Crystal record: Sn2CrTe6 (C2/m)

This crystal was derived from V2CrTe6 (C2/m; itself a constructed crystal) by replacing V by Sn.

How was it computed?
Structure relaxed by r2SCAN+rVV10 in the program VASP. Relaxed separately: rev-vdW-DF2 (VASP).

Computing times, on virtual CPUs of a shared Intel Xeon server
Method | k-points | One run
r2SCAN+rVV10 (VASP) | 9×9×4 | not given
rev-vdW-DF2 (VASP) | 9×9×4 | not given
MS-B86bl (VASP) | 9×9×4 | not given
HSE06 (VASP) | 5×5×2 | not given
PBEsol+DMFT (w2dynamics) | 8×8×4 | 16 min on 8 CPUs
One run is the wall time to compute the 9-atom cell from scratch, at fixed geometry with those k-points, plus any analysis of its bands, orbitals and charges, which differs between methods. DMFT's k-points and times are for primitive cells, which can have fewer atoms, and one run covers its bands and all the iterations of its loop.

The cell's proportions changed by 31% as it relaxed. r2SCAN+rVV10 tends to overstate a metal's moments. The density of states is a broadened average over interpolated bands, and can be 20% or more from the value at the Fermi level itself. The spins were started parallel, and another order may lie lower.

Where are the atoms?
data_Sn2CrTe6
_symmetry_space_group_name_H-M 'C2/m'
_symmetry_Int_Tables_number 12
_cell_length_a 14.022
_cell_length_b 4.151
_cell_length_c 9.212
_cell_angle_alpha 90
_cell_angle_beta 96.95
_cell_angle_gamma 90
loop_
_atom_site_label
_atom_site_fract_x
_atom_site_fract_y
_atom_site_fract_z
Sn1 0.6657 0 0.3278
Cr1 0 0 0
Te1 0.0137 0 0.2989
Te2 0.3206 0 0.3452
Te3 0.6323 0 0.0061

What does the calculation predict?
Formation energy (eV/atom): r2SCAN+rVV10 gives −0.206, rev-vdW-DF2 gives −0.116
Spin moment per atom (μB): r2SCAN+rVV10 gives 0.29, rev-vdW-DF2 gives 0.26
Volume per atom (Å³): r2SCAN+rVV10 gives 29.57, rev-vdW-DF2 gives 29.56
Density of states at E_F (states/eV per atom): r2SCAN+rVV10 gives 0.52, rev-vdW-DF2 gives 0.66

It has no band gap in r2SCAN+rVV10, and the states at the Fermi level are mainly Te p. Dynamical mean-field theory (PBEsol+DMFT in w2dynamics; U = 4.5 eV and J = 0.7 eV on Cr d; a static U of 2 eV on Te p) describes the paramagnet at 600 K. Such results depend on U and J, and some true Mott insulators stay metals. The paramagnet is a metal whose carriers scatter off the localised d electrons of Cr, so no mass enhancement is given. It has unscreened d moments of up to 3.4 μB.